Relaxed structures: LaSAt

One point defect at a time was put into LaSAt: At vacancy; La interstitial. The perfect cell has 24 atoms. Its lattice was held, and the atoms relaxed.

LaSAt (R-3m), relaxed in r2SCAN+D3(BJ):
{"group": "R-3m", "cell": {"a": 4.734, "c": 33.836}, "sites": [["At", "6c", 0, 0, 0.3832], ["La", "6c", 0, 0, 0.113], ["S", "6c", 0, 0, 0.1984]]}

LaSAt (R-3m), relaxed in rVV10:
{"group": "R-3m", "cell": {"a": 4.767, "c": 33.587}, "sites": [["At", "6c", 0, 0, 0.381], ["La", "6c", 0, 0, 0.112], ["S", "6c", 0, 0, 0.1989]]}

A neutral At vacancy in LaSAt (R-3m), 24-atom cell, spin-polarized, relaxed in r2SCAN+D3(BJ):
{"group": "R3m", "cell": {"a": 9.467, "c": 33.836}, "sites": [["At", "3a", 0, 0, 0.1162], ["At", "9b", 0.0033, 0.5017, 0.8831], ["At", "9b", 0.1686, 0.3372, 0.4505], ["La", "3a", 0, 0, 0.388], ["La", "3a", 0, 0, 0.6123], ["La", "9b", 0.0008, 0.5004, 0.3866], ["La", "9b", 0.1669, 0.3337, 0.9476], ["S", "3a", 0, 0, 0.303], ["S", "3a", 0, 0, 0.6974], ["S", "9b", 0.1667, 0.3335, 0.0322], ["S", "9b", 0.167, 0.3339, 0.634]]}

A neutral At vacancy in LaSAt (R-3m), 24-atom cell, spin-polarized, relaxed in rVV10:
{"group": "R3m", "cell": {"a": 9.533, "c": 33.587}, "sites": [["At", "3a", 0, 0, 0.1179], ["At", "9b", 0.005, 0.5025, 0.8808], ["At", "9b", 0.1701, 0.3402, 0.4528], ["La", "3a", 0, 0, 0.39], ["La", "3a", 0, 0, 0.6108], ["La", "9b", 0.0013, 0.5006, 0.387], ["La", "9b", 0.1693, 0.3387, 0.9471], ["S", "3a", 0, 0, 0.3033], ["S", "3a", 0, 0, 0.697], ["S", "9b", 0.1672, 0.3343, 0.0332], ["S", "9b", 0.1685, 0.3369, 0.6324]]}

A neutral La interstitial in LaSAt (R-3m), 24-atom cell, relaxed in r2SCAN+D3(BJ):
{"group": "R-3m", "cell": {"a": 9.467, "c": 33.836}, "sites": [["At", "6c", 0, 0, 0.116], ["At", "18h", 0.0189, 0.5095, 0.8817], ["La", "3b", 0, 0, 0.5], ["La", "6c", 0, 0, 0.3876], ["La", "18h", 0.0019, 0.5009, 0.6152], ["S", "6c", 0, 0, 0.2998], ["S", "18h", 0.0016, 0.5008, 0.3005]]}

A neutral La interstitial in LaSAt (R-3m), 24-atom cell, relaxed in rVV10:
{"group": "R-3m", "cell": {"a": 9.533, "c": 33.587}, "sites": [["At", "6c", 0, 0, 0.1179], ["At", "18h", 0.022, 0.511, 0.8803], ["La", "3b", 0, 0, 0.5], ["La", "6c", 0, 0, 0.3875], ["La", "18h", 0.002, 0.501, 0.6143], ["S", "6c", 0, 0, 0.299], ["S", "18h", 0.0015, 0.5007, 0.2999]]}
